Relaxed surfaces of Ni3As5 (Cmc21)

Miller indices refer to the conventional cell with roughly a = 3.5 Å, b = 29.6 Å, c = 4.8 Å. A slab's termination, or an adsorbate's site, needn't be the most stable one. Unless it was free, the lattice is the bulk crystal's, which may come from another functional.

A (111) slab (40 As and 24 Ni atoms), relaxed in r2SCAN with the first 28 atoms held:
64
Lattice="5.9317 0 0 1.04 15.1283 0 0 0 24.4915" pbc="T T F"
Ni 1.927 0.23 10.32
As 4.078 6.726 10.328
As 1.112 8.117 10.459
Ni 4.856 3.065 10.559
Ni 1.891 5.93 10.829
As 4.056 12.52 10.857
As 1.144 13.902 11.026
Ni 4.857 8.806 11.099
As 2.664 3.737 11.193
As 5.638 5.128 11.33
Ni 1.89 11.671 11.367
As 2.673 9.5 11.741
Ni 4.893 14.501 11.661
As 5.63 10.893 11.865
As 2.03 0.672 12.626
As 4.942 2.061 12.717
As 1.998 6.462 13.146
Ni 6.819 15.094 13.138
As 4.963 7.852 13.277
Ni 2.776 2.8 13.377
Ni 5.743 5.665 13.647
As 1.976 12.256 13.675
As 4.996 13.637 13.844
Ni 2.777 8.541 13.917
As 0.584 3.472 14.011
As 3.558 4.864 14.148
Ni 5.742 11.406 14.185
Ni 2.813 14.236 14.479
As 5.836 1.225 7.112
As 2.885 2.595 7.133
As 5.855 7.005 7.609
Ni 3.749 0.557 7.671
As 2.887 8.349 7.722
Ni 0.8 3.22 7.901
As 5.893 12.772 8.086
Ni 3.762 6.223 8.159
As 3.062 14.194 8.171
As 4.53 3.985 8.263
As 1.569 5.401 8.402
Ni 0.801 9.026 8.424
Ni 3.796 12.001 8.677
As 4.531 9.77 8.82
As 1.602 11.18 8.936
Ni 6.866 14.75 8.871
As 4.083 0.954 9.859
As 1.058 2.293 9.953
As 6.545 9.256 14.527
As 3.554 10.63 14.678
As 5.825 0.569 15.478
Ni 6.779 13.399 15.493
As 2.995 1.888 15.672
Ni 4.765 14.86 15.839
Ni 0.787 2.626 16.106
As 5.949 6.189 16.068
As 2.967 7.59 16.206
Ni 3.75 5.389 16.335
Ni 0.762 8.338 16.613
As 3.016 13.372 16.628
As 5.88 11.767 16.677
As 4.63 3.311 16.813
As 1.666 4.617 16.928
Ni 3.7 11.092 16.887
As 4.597 8.953 17.359
As 1.674 10.267 17.52

A (111) slab (40 As and 24 Ni atoms), relaxed in r2SCAN with the first 32 atoms held:
64
Lattice="5.9317 0 0 1.04 15.1283 0 0 0 24.4915" pbc="T T F"
As 5.836 1.225 5.862
As 2.885 2.595 5.883
Ni 3.749 0.557 6.421
As 5.855 7.005 6.359
As 2.887 8.349 6.472
Ni 0.8 3.22 6.651
As 5.893 12.772 6.836
Ni 3.762 6.223 6.909
As 3.062 14.194 6.921
As 4.53 3.985 7.013
As 1.569 5.401 7.152
Ni 0.801 9.026 7.174
Ni 3.796 12.001 7.427
As 4.531 9.77 7.57
Ni 6.866 14.75 7.621
As 1.602 11.18 7.686
As 4.083 0.954 8.609
As 1.058 2.293 8.703
Ni 1.927 0.23 9.07
As 4.078 6.726 9.078
As 1.112 8.117 9.209
Ni 4.856 3.065 9.309
Ni 1.891 5.93 9.579
As 4.056 12.52 9.607
Ni 4.857 8.806 9.849
As 1.144 13.902 9.776
As 2.664 3.737 9.943
As 5.638 5.128 10.08
Ni 1.89 11.671 10.117
Ni 4.893 14.501 10.411
As 2.673 9.5 10.491
As 5.63 10.893 10.615
As 1.999 0.688 11.357
As 4.915 2.041 11.483
As 1.991 6.46 11.901
As 4.968 7.851 12.024
Ni 6.809 15.113 11.984
Ni 2.764 2.782 12.129
Ni 5.738 5.686 12.396
As 2.065 12.201 12.411
As 5.054 13.575 12.562
As 0.594 3.514 12.713
Ni 2.793 8.519 12.668
As 3.572 4.838 12.848
Ni 5.782 11.374 12.913
Ni 2.944 14.211 13.081
As 0.639 9.235 13.267
As 3.606 10.585 13.429
Ni 0.939 13.419 14.155
As 5.885 0.582 14.274
As 3.05 1.881 14.419
Ni 4.832 14.857 14.532
Ni 0.852 2.646 14.812
As 6.001 6.206 14.816
Ni 3.809 5.398 15.036
As 3.021 7.596 14.96
As 3.092 13.393 15.286
Ni 0.819 8.353 15.364
As 5.963 11.795 15.377
As 4.691 3.326 15.52
As 1.728 4.631 15.64
Ni 3.775 11.112 15.614
As 4.655 8.971 16.106
As 1.741 10.297 16.247

A (111) slab (40 As and 24 Ni atoms), relaxed in r2SCAN with the first 32 atoms held:
64
Lattice="5.9317 0 0 1.04 15.1283 0 0 0 24.4915" pbc="T T F"
As 1.674 10.267 5.722
As 4.597 8.953 5.883
As 1.666 4.617 6.313
As 4.63 3.311 6.429
Ni 3.7 11.092 6.354
Ni 0.762 8.338 6.628
As 5.88 11.767 6.565
As 3.016 13.372 6.613
Ni 3.75 5.389 6.906
As 2.967 7.59 7.035
Ni 0.787 2.626 7.136
As 5.949 6.189 7.174
Ni 4.765 14.86 7.403
As 2.995 1.888 7.57
Ni 6.779 13.399 7.748
As 5.825 0.569 7.764
As 3.554 10.63 8.563
As 6.545 9.256 8.714
Ni 2.813 14.236 8.763
As 3.558 4.864 9.093
Ni 5.742 11.406 9.056
As 0.584 3.472 9.23
Ni 2.777 8.541 9.325
As 4.996 13.637 9.397
Ni 5.743 5.665 9.595
As 1.976 12.256 9.567
Ni 2.776 2.8 9.865
As 4.963 7.852 9.965
As 1.998 6.462 10.095
Ni 6.819 15.094 10.104
As 4.942 2.061 10.525
As 2.03 0.672 10.615
As 5.609 10.939 11.391
As 2.663 9.521 11.512
Ni 4.887 14.521 11.531
As 5.628 5.117 11.917
Ni 1.859 11.674 11.918
As 2.644 3.72 12.053
Ni 4.843 8.84 12.139
As 1.093 13.877 12.23
Ni 1.876 5.905 12.413
As 3.977 12.615 12.394
Ni 4.824 3.068 12.694
As 1.081 8.08 12.725
Ni 1.897 0.155 12.894
As 4.048 6.758 12.864
As 1.034 2.249 13.281
As 4.05 0.943 13.383
As 1.576 11.166 14.32
As 4.507 9.777 14.416
Ni 6.837 14.738 14.378
Ni 3.767 12.002 14.564
As 1.543 5.384 14.83
Ni 0.77 9.003 14.77
As 4.505 3.983 14.972
Ni 3.731 6.219 15.034
As 3.032 14.186 15.078
As 5.864 12.762 15.162
Ni 0.773 3.204 15.324
As 2.855 8.338 15.48
Ni 3.721 0.548 15.57
As 5.823 6.994 15.594
As 5.808 1.221 16.129
As 2.858 2.586 16.098

A (111) slab with H added as an adsorbate (80 As, 1 H and 48 Ni atoms), relaxed in r2SCAN with the first 64 atoms held:
129
Lattice="11.8635 0 0 1.04 15.1283 0 0 0 24.4915" pbc="T T F"
As 1.674 10.267 5.722
As 7.606 10.267 5.722
As 4.597 8.953 5.883
As 10.529 8.953 5.883
As 1.666 4.617 6.313
As 7.597 4.617 6.313
As 4.63 3.311 6.429
As 10.562 3.311 6.429
Ni 3.7 11.092 6.354
Ni 9.631 11.092 6.354
Ni 0.762 8.338 6.628
Ni 6.694 8.338 6.628
As 5.88 11.767 6.565
As 11.812 11.767 6.565
As 3.016 13.372 6.613
As 8.948 13.372 6.613
Ni 3.75 5.389 6.906
Ni 9.681 5.389 6.906
As 2.967 7.59 7.035
As 8.899 7.59 7.035
Ni 0.787 2.626 7.136
Ni 6.719 2.626 7.136
As 5.949 6.189 7.174
As 11.881 6.189 7.174
Ni 4.765 14.86 7.403
Ni 10.696 14.86 7.403
As 2.995 1.888 7.57
As 8.926 1.888 7.57
Ni 6.779 13.399 7.748
Ni 12.711 13.399 7.748
As 5.825 0.569 7.764
As 11.757 0.569 7.764
As 3.554 10.63 8.563
As 9.486 10.63 8.563
As 6.545 9.256 8.714
As 12.476 9.256 8.714
Ni 2.813 14.236 8.763
Ni 8.745 14.236 8.763
As 3.558 4.864 9.093
As 9.49 4.864 9.093
Ni 5.742 11.406 9.056
Ni 11.673 11.406 9.056
As 0.584 3.472 9.23
As 6.516 3.472 9.23
Ni 2.777 8.541 9.325
Ni 8.709 8.541 9.325
As 4.996 13.637 9.397
As 10.927 13.637 9.397
Ni 5.743 5.665 9.595
Ni 11.674 5.665 9.595
As 1.976 12.256 9.567
As 7.908 12.256 9.567
Ni 2.776 2.8 9.865
Ni 8.707 2.8 9.865
As 4.963 7.852 9.965
As 10.895 7.852 9.965
As 1.998 6.462 10.095
As 7.929 6.462 10.095
Ni 6.819 15.094 10.104
Ni 12.751 15.094 10.104
As 4.942 2.061 10.525
As 10.873 2.061 10.525
As 2.03 0.672 10.615
As 7.961 0.672 10.615
As 5.593 10.947 11.406
As 11.531 10.937 11.387
As 2.661 9.518 11.509
As 8.594 9.522 11.51
Ni 4.889 14.514 11.534
Ni 10.817 14.526 11.529
As 5.635 5.123 11.917
As 11.565 5.117 11.918
Ni 1.845 11.673 11.903
Ni 7.782 11.683 11.927
As 2.651 3.718 12.056
As 8.589 3.721 12.053
Ni 4.843 8.841 12.145
Ni 10.773 8.839 12.139
As 1.094 13.888 12.234
As 7.056 13.9 12.186
Ni 1.88 5.902 12.414
Ni 7.815 5.905 12.413
As 3.934 12.617 12.358
As 9.916 12.615 12.395
Ni 4.836 3.077 12.689
Ni 10.767 3.067 12.697
As 1.08 8.078 12.724
As 7.012 8.078 12.725
Ni 1.922 0.152 12.911
Ni 7.84 0.161 12.898
As 4.05 6.756 12.864
As 9.984 6.754 12.863
As 1.045 2.246 13.294
As 6.976 2.255 13.287
As 9.997 0.942 13.388
As 4.079 0.957 13.359
As 7.572 11.131 14.307
As 1.587 11.168 14.303
As 4.515 9.774 14.433
As 10.455 9.772 14.421
Ni 12.788 14.744 14.388
Ni 6.88 14.77 14.351
Ni 3.757 11.998 14.563
Ni 9.732 12.007 14.569
As 1.557 5.386 14.833
As 7.49 5.385 14.834
Ni 0.79 9.003 14.772
Ni 6.717 9.001 14.775
As 4.518 3.985 14.972
As 10.45 3.984 14.975
Ni 3.745 6.218 15.039
Ni 9.677 6.22 15.037
As 5.902 12.797 15.073
As 3.036 14.167 15.114
As 8.99 14.191 15.079
As 11.825 12.768 15.175
Ni 0.787 3.208 15.331
Ni 6.718 3.207 15.331
Ni 3.732 0.543 15.535
As 2.869 8.334 15.49
As 8.803 8.336 15.492
Ni 9.674 0.552 15.578
As 5.837 6.992 15.599
As 11.769 6.997 15.599
As 5.815 1.218 16.123
As 11.757 1.227 16.145
As 2.875 2.581 16.091
As 8.803 2.587 16.1
H 6.066 12.602 16.57

A (111) slab with H added as an adsorbate (80 As, 1 H and 48 Ni atoms), relaxed in r2SCAN with the first 64 atoms held:
129
Lattice="11.8635 0 0 1.04 15.1283 0 0 0 24.4915" pbc="T T F"
As 5.836 1.225 5.862
As 11.767 1.225 5.862
As 2.885 2.595 5.883
As 8.817 2.595 5.883
Ni 3.749 0.557 6.421
Ni 9.68 0.557 6.421
As 5.855 7.005 6.359
As 11.787 7.005 6.359
As 2.887 8.349 6.472
As 8.818 8.349 6.472
Ni 0.8 3.22 6.651
Ni 6.732 3.22 6.651
As 5.893 12.772 6.836
As 11.825 12.772 6.836
Ni 3.762 6.223 6.909
Ni 9.694 6.223 6.909
As 3.062 14.194 6.921
As 8.994 14.194 6.921
As 4.53 3.985 7.013
As 10.462 3.985 7.013
As 1.569 5.401 7.152
As 7.501 5.401 7.152
Ni 0.801 9.026 7.174
Ni 6.733 9.026 7.174
Ni 3.796 12.001 7.427
Ni 9.728 12.001 7.427
As 4.531 9.77 7.57
As 10.463 9.77 7.57
Ni 6.866 14.75 7.621
Ni 12.797 14.75 7.621
As 1.602 11.18 7.686
As 7.533 11.18 7.686
As 4.083 0.954 8.609
As 10.014 0.954 8.609
As 1.058 2.293 8.703
As 6.99 2.293 8.703
Ni 1.927 0.23 9.07
Ni 7.859 0.23 9.07
As 4.078 6.726 9.078
As 10.009 6.726 9.078
As 1.112 8.117 9.209
As 7.043 8.117 9.209
Ni 4.856 3.065 9.309
Ni 10.787 3.065 9.309
Ni 1.891 5.93 9.579
Ni 7.823 5.93 9.579
As 4.056 12.52 9.607
As 9.988 12.52 9.607
Ni 4.857 8.806 9.849
Ni 10.789 8.806 9.849
As 1.144 13.902 9.776
As 7.076 13.902 9.776
As 2.664 3.737 9.943
As 8.596 3.737 9.943
As 5.638 5.128 10.08
As 11.57 5.128 10.08
Ni 1.89 11.671 10.117
Ni 7.822 11.671 10.117
Ni 4.893 14.501 10.411
Ni 10.825 14.501 10.411
As 2.673 9.5 10.491
As 8.604 9.5 10.491
As 5.63 10.893 10.615
As 11.561 10.893 10.615
As 2.002 0.687 11.357
As 7.931 0.687 11.356
As 4.918 2.042 11.483
As 10.848 2.042 11.48
As 1.991 6.463 11.899
As 7.927 6.457 11.899
As 4.978 7.857 12.03
As 10.906 7.852 12.022
Ni 6.805 15.113 11.991
Ni 12.74 15.114 11.979
Ni 2.765 2.782 12.128
Ni 8.697 2.782 12.128
Ni 5.74 5.686 12.401
Ni 11.672 5.687 12.398
As 2.049 12.226 12.397
As 7.991 12.201 12.414
As 5.04 13.585 12.568
As 10.979 13.582 12.566
As 0.594 3.513 12.714
As 6.527 3.512 12.717
Ni 2.799 8.527 12.679
Ni 8.737 8.521 12.659
As 3.572 4.838 12.845
As 9.506 4.837 12.847
Ni 5.762 11.371 12.925
Ni 11.712 11.379 12.911
Ni 2.932 14.224 13.098
Ni 8.869 14.216 13.085
As 6.6 9.243 13.235
As 12.497 9.239 13.273
As 3.574 10.62 13.406
As 9.541 10.596 13.435
Ni 0.931 13.417 14.171
Ni 6.864 13.416 14.151
As 5.882 0.584 14.276
As 11.81 0.585 14.263
As 3.041 1.882 14.411
As 8.972 1.886 14.418
Ni 4.83 14.859 14.537
Ni 10.756 14.862 14.534
Ni 0.841 2.646 14.816
Ni 6.774 2.646 14.82
As 5.996 6.198 14.827
As 11.917 6.205 14.822
As 2.95 7.563 14.934
Ni 3.796 5.395 15.036
Ni 9.721 5.4 15.038
As 8.938 7.603 14.951
As 3.076 13.388 15.302
As 9.013 13.396 15.292
Ni 6.762 8.35 15.37
Ni 0.782 8.362 15.381
As 5.939 11.837 15.405
As 11.869 11.797 15.379
As 4.679 3.324 15.523
As 10.611 3.329 15.525
Ni 3.751 11.132 15.61
Ni 9.679 11.118 15.628
As 1.714 4.628 15.652
As 7.649 4.625 15.658
As 4.612 8.98 16.036
As 10.554 8.985 16.118
As 1.715 10.308 16.263
As 7.64 10.297 16.266
H 4.428 8.505 17.465

A (111) slab with H added as an adsorbate (80 As, 1 H and 48 Ni atoms), relaxed in r2SCAN with the first 64 atoms held:
129
Lattice="11.8635 0 0 1.04 15.1283 0 0 0 24.4915" pbc="T T F"
As 5.836 1.225 5.862
As 11.767 1.225 5.862
As 2.885 2.595 5.883
As 8.817 2.595 5.883
Ni 3.749 0.557 6.421
Ni 9.68 0.557 6.421
As 5.855 7.005 6.359
As 11.787 7.005 6.359
As 2.887 8.349 6.472
As 8.818 8.349 6.472
Ni 0.8 3.22 6.651
Ni 6.732 3.22 6.651
As 5.893 12.772 6.836
As 11.825 12.772 6.836
Ni 3.762 6.223 6.909
Ni 9.694 6.223 6.909
As 3.062 14.194 6.921
As 8.994 14.194 6.921
As 4.53 3.985 7.013
As 10.462 3.985 7.013
As 1.569 5.401 7.152
As 7.501 5.401 7.152
Ni 0.801 9.026 7.174
Ni 6.733 9.026 7.174
Ni 3.796 12.001 7.427
Ni 9.728 12.001 7.427
As 4.531 9.77 7.57
As 10.463 9.77 7.57
Ni 6.866 14.75 7.621
Ni 12.797 14.75 7.621
As 1.602 11.18 7.686
As 7.533 11.18 7.686
As 4.083 0.954 8.609
As 10.014 0.954 8.609
As 1.058 2.293 8.703
As 6.99 2.293 8.703
Ni 1.927 0.23 9.07
Ni 7.859 0.23 9.07
As 4.078 6.726 9.078
As 10.009 6.726 9.078
As 1.112 8.117 9.209
As 7.043 8.117 9.209
Ni 4.856 3.065 9.309
Ni 10.787 3.065 9.309
Ni 1.891 5.93 9.579
Ni 7.823 5.93 9.579
As 4.056 12.52 9.607
As 9.988 12.52 9.607
Ni 4.857 8.806 9.849
Ni 10.789 8.806 9.849
As 1.144 13.902 9.776
As 7.076 13.902 9.776
As 2.664 3.737 9.943
As 8.596 3.737 9.943
As 5.638 5.128 10.08
As 11.57 5.128 10.08
Ni 1.89 11.671 10.117
Ni 7.822 11.671 10.117
Ni 4.893 14.501 10.411
Ni 10.825 14.501 10.411
As 2.673 9.5 10.491
As 8.604 9.5 10.491
As 5.63 10.893 10.615
As 11.561 10.893 10.615
As 2.012 0.687 11.367
As 7.929 0.69 11.355
As 4.92 2.045 11.484
As 10.848 2.044 11.481
As 1.992 6.459 11.9
As 7.924 6.464 11.9
As 4.972 7.853 12.023
As 10.901 7.851 12.023
Ni 6.805 15.111 11.994
Ni 12.743 15.115 11.968
Ni 2.769 2.784 12.134
Ni 8.697 2.784 12.13
Ni 5.742 5.689 12.399
Ni 11.672 5.686 12.398
As 2.083 12.224 12.396
As 7.992 12.205 12.411
As 5.034 13.577 12.544
As 10.99 13.573 12.558
As 0.596 3.512 12.717
As 6.526 3.515 12.718
Ni 2.794 8.516 12.661
Ni 8.727 8.523 12.669
As 3.576 4.841 12.849
As 9.504 4.842 12.849
Ni 5.767 11.383 12.923
Ni 11.721 11.376 12.907
Ni 8.883 14.215 13.08
Ni 2.927 14.276 13.126
As 0.64 9.234 13.265
As 6.57 9.239 13.268
As 3.609 10.569 13.431
As 9.545 10.591 13.426
Ni 0.945 13.393 14.141
Ni 6.885 13.412 14.16
As 5.928 0.58 14.276
As 11.848 0.576 14.254
As 3.065 1.888 14.427
As 8.999 1.886 14.419
Ni 4.877 14.869 14.487
Ni 10.786 14.861 14.513
Ni 0.869 2.649 14.812
Ni 6.805 2.65 14.815
As 6.019 6.207 14.819
As 11.949 6.205 14.818
As 3.03 7.596 14.946
Ni 3.826 5.403 15.034
Ni 9.756 5.4 15.035
As 8.969 7.597 14.956
As 3.104 13.381 15.324
As 9.043 13.401 15.288
Ni 0.835 8.351 15.362
Ni 6.768 8.356 15.359
As 6.001 11.788 15.399
As 11.923 11.788 15.388
As 4.711 3.332 15.516
As 10.641 3.327 15.52
As 1.745 4.634 15.646
As 7.679 4.634 15.65
Ni 3.806 11.108 15.635
Ni 9.734 11.115 15.609
As 4.664 8.976 16.09
As 10.604 8.971 16.101
As 1.762 10.287 16.264
As 7.703 10.29 16.256
H 2.736 14.181 16.562

A (111) slab with CO added as an adsorbate (80 As, 1 C, 48 Ni and 1 O atoms), relaxed in r2SCAN with the first 64 atoms held:
130
Lattice="11.8635 0 0 1.04 15.1283 0 0 0 24.4915" pbc="T T F"
As 1.674 10.267 5.722
As 7.606 10.267 5.722
As 4.597 8.953 5.883
As 10.529 8.953 5.883
As 1.666 4.617 6.313
As 7.597 4.617 6.313
As 4.63 3.311 6.429
As 10.562 3.311 6.429
Ni 3.7 11.092 6.354
Ni 9.631 11.092 6.354
Ni 0.762 8.338 6.628
Ni 6.694 8.338 6.628
As 5.88 11.767 6.565
As 11.812 11.767 6.565
As 3.016 13.372 6.613
As 8.948 13.372 6.613
Ni 3.75 5.389 6.906
Ni 9.681 5.389 6.906
As 2.967 7.59 7.035
As 8.899 7.59 7.035
Ni 0.787 2.626 7.136
Ni 6.719 2.626 7.136
As 5.949 6.189 7.174
As 11.881 6.189 7.174
Ni 4.765 14.86 7.403
Ni 10.696 14.86 7.403
As 2.995 1.888 7.57
As 8.926 1.888 7.57
Ni 6.779 13.399 7.748
Ni 12.711 13.399 7.748
As 5.825 0.569 7.764
As 11.757 0.569 7.764
As 3.554 10.63 8.563
As 9.486 10.63 8.563
As 6.545 9.256 8.714
As 12.476 9.256 8.714
Ni 2.813 14.236 8.763
Ni 8.745 14.236 8.763
As 3.558 4.864 9.093
As 9.49 4.864 9.093
Ni 5.742 11.406 9.056
Ni 11.673 11.406 9.056
As 0.584 3.472 9.23
As 6.516 3.472 9.23
Ni 2.777 8.541 9.325
Ni 8.709 8.541 9.325
As 4.996 13.637 9.397
As 10.927 13.637 9.397
Ni 5.743 5.665 9.595
Ni 11.674 5.665 9.595
As 1.976 12.256 9.567
As 7.908 12.256 9.567
Ni 2.776 2.8 9.865
Ni 8.707 2.8 9.865
As 4.963 7.852 9.965
As 10.895 7.852 9.965
As 1.998 6.462 10.095
As 7.929 6.462 10.095
Ni 6.819 15.094 10.104
Ni 12.751 15.094 10.104
As 4.942 2.061 10.525
As 10.873 2.061 10.525
As 2.03 0.672 10.615
As 7.961 0.672 10.615
As 5.621 10.931 11.385
As 11.545 10.941 11.391
As 2.666 9.518 11.512
As 8.601 9.52 11.512
Ni 10.821 14.526 11.527
Ni 4.893 14.526 11.554
As 5.628 5.11 11.922
As 11.565 5.122 11.915
Ni 1.866 11.672 11.916
Ni 7.799 11.676 11.917
As 2.653 3.718 12.044
As 8.581 3.716 12.056
Ni 4.85 8.837 12.135
Ni 10.78 8.841 12.138
As 1.086 13.872 12.24
As 7.027 13.878 12.237
Ni 1.883 5.903 12.411
Ni 7.81 5.9 12.413
As 3.994 12.6 12.369
As 9.915 12.62 12.399
Ni 4.822 3.055 12.719
Ni 10.766 3.074 12.691
As 1.084 8.079 12.73
As 7.017 8.077 12.729
Ni 1.884 0.153 12.866
Ni 7.84 0.155 12.892
As 4.052 6.758 12.86
As 9.982 6.758 12.863
As 1.043 2.247 13.265
As 6.963 2.238 13.278
As 9.999 0.946 13.38
As 3.986 0.956 13.539
As 1.614 11.165 14.32
As 7.556 11.153 14.311
As 4.547 9.775 14.412
As 10.477 9.779 14.419
Ni 6.838 14.745 14.376
Ni 12.791 14.752 14.392
Ni 3.814 11.995 14.546
Ni 9.735 12.005 14.575
As 1.579 5.388 14.826
As 7.513 5.395 14.83
Ni 0.81 9.005 14.781
Ni 6.744 9.003 14.778
As 4.567 4.007 14.97
As 10.472 3.995 14.961
Ni 3.771 6.225 15.037
Ni 9.702 6.228 15.042
As 3.07 14.168 14.982
As 5.909 12.739 15.146
As 8.977 14.196 15.079
As 11.835 12.767 15.157
Ni 0.804 3.208 15.305
Ni 6.751 3.213 15.314
As 2.896 8.342 15.484
As 8.826 8.343 15.489
Ni 9.67 0.565 15.568
As 5.862 7.002 15.602
As 11.793 6.997 15.601
Ni 3.795 0.463 15.808
As 2.894 2.616 16.031
As 11.751 1.24 16.139
As 8.836 2.613 16.114
As 6.017 1.186 16.156
C 4.668 14.956 17.464
O 4.511 14.59 18.532

A (111) slab with CO added as an adsorbate (80 As, 1 C, 48 Ni and 1 O atoms), relaxed in r2SCAN with the first 64 atoms held:
130
Lattice="11.8635 0 0 1.04 15.1283 0 0 0 24.4915" pbc="T T F"
As 5.836 1.225 5.862
As 11.767 1.225 5.862
As 2.885 2.595 5.883
As 8.817 2.595 5.883
Ni 3.749 0.557 6.421
Ni 9.68 0.557 6.421
As 5.855 7.005 6.359
As 11.787 7.005 6.359
As 2.887 8.349 6.472
As 8.818 8.349 6.472
Ni 0.8 3.22 6.651
Ni 6.732 3.22 6.651
As 5.893 12.772 6.836
As 11.825 12.772 6.836
Ni 3.762 6.223 6.909
Ni 9.694 6.223 6.909
As 3.062 14.194 6.921
As 8.994 14.194 6.921
As 4.53 3.985 7.013
As 10.462 3.985 7.013
As 1.569 5.401 7.152
As 7.501 5.401 7.152
Ni 0.801 9.026 7.174
Ni 6.733 9.026 7.174
Ni 3.796 12.001 7.427
Ni 9.728 12.001 7.427
As 4.531 9.77 7.57
As 10.463 9.77 7.57
Ni 6.866 14.75 7.621
Ni 12.797 14.75 7.621
As 1.602 11.18 7.686
As 7.533 11.18 7.686
As 4.083 0.954 8.609
As 10.014 0.954 8.609
As 1.058 2.293 8.703
As 6.99 2.293 8.703
Ni 1.927 0.23 9.07
Ni 7.859 0.23 9.07
As 4.078 6.726 9.078
As 10.009 6.726 9.078
As 1.112 8.117 9.209
As 7.043 8.117 9.209
Ni 4.856 3.065 9.309
Ni 10.787 3.065 9.309
Ni 1.891 5.93 9.579
Ni 7.823 5.93 9.579
As 4.056 12.52 9.607
As 9.988 12.52 9.607
Ni 4.857 8.806 9.849
Ni 10.789 8.806 9.849
As 1.144 13.902 9.776
As 7.076 13.902 9.776
As 2.664 3.737 9.943
As 8.596 3.737 9.943
As 5.638 5.128 10.08
As 11.57 5.128 10.08
Ni 1.89 11.671 10.117
Ni 7.822 11.671 10.117
Ni 4.893 14.501 10.411
Ni 10.825 14.501 10.411
As 2.673 9.5 10.491
As 8.604 9.5 10.491
As 5.63 10.893 10.615
As 11.561 10.893 10.615
As 2.009 0.673 11.366
As 7.955 0.685 11.353
As 4.919 2.043 11.482
As 10.851 2.037 11.485
As 1.981 6.46 11.898
As 7.919 6.459 11.901
Ni 6.824 15.118 11.921
As 10.894 7.849 12.024
As 4.96 7.851 12.022
Ni 12.749 15.106 11.995
Ni 2.767 2.776 12.11
Ni 8.695 2.78 12.133
Ni 5.733 5.685 12.394
Ni 11.665 5.68 12.399
As 2.075 12.232 12.418
As 7.985 12.201 12.413
As 5.063 13.621 12.619
As 10.966 13.573 12.564
As 0.598 3.506 12.716
As 6.523 3.519 12.709
Ni 2.785 8.517 12.665
Ni 8.719 8.516 12.67
As 3.564 4.838 12.836
As 9.499 4.836 12.852
Ni 5.779 11.375 12.912
Ni 11.707 11.371 12.906
Ni 8.849 14.212 13.09
Ni 2.982 14.238 13.166
As 6.565 9.232 13.269
As 12.497 9.234 13.267
As 3.603 10.589 13.413
As 9.53 10.587 13.425
As 5.869 0.581 14.163
Ni 6.849 13.413 14.181
Ni 12.773 13.417 14.159
As 11.792 0.585 14.273
As 3.01 1.875 14.368
As 8.958 1.873 14.431
Ni 10.738 14.851 14.534
Ni 0.825 2.641 14.824
Ni 6.755 2.632 14.799
As 5.987 6.188 14.814
As 11.912 6.195 14.819
Ni 4.799 14.846 14.864
Ni 3.79 5.381 15.027
Ni 9.72 5.385 15.044
As 3.003 7.577 14.953
As 8.943 7.583 14.961
As 2.996 13.271 15.297
As 9 13.377 15.294
Ni 0.806 8.34 15.362
Ni 6.744 8.33 15.362
As 5.969 11.735 15.37
As 11.882 11.767 15.368
As 4.661 3.303 15.497
As 10.599 3.318 15.538
As 1.711 4.621 15.64
As 7.638 4.61 15.644
Ni 3.767 11.074 15.622
Ni 9.695 11.097 15.615
As 4.645 8.938 16.097
As 10.574 8.955 16.112
As 1.726 10.27 16.266
As 7.673 10.262 16.265
C 5.061 14.947 16.61
O 5.246 15.043 17.732
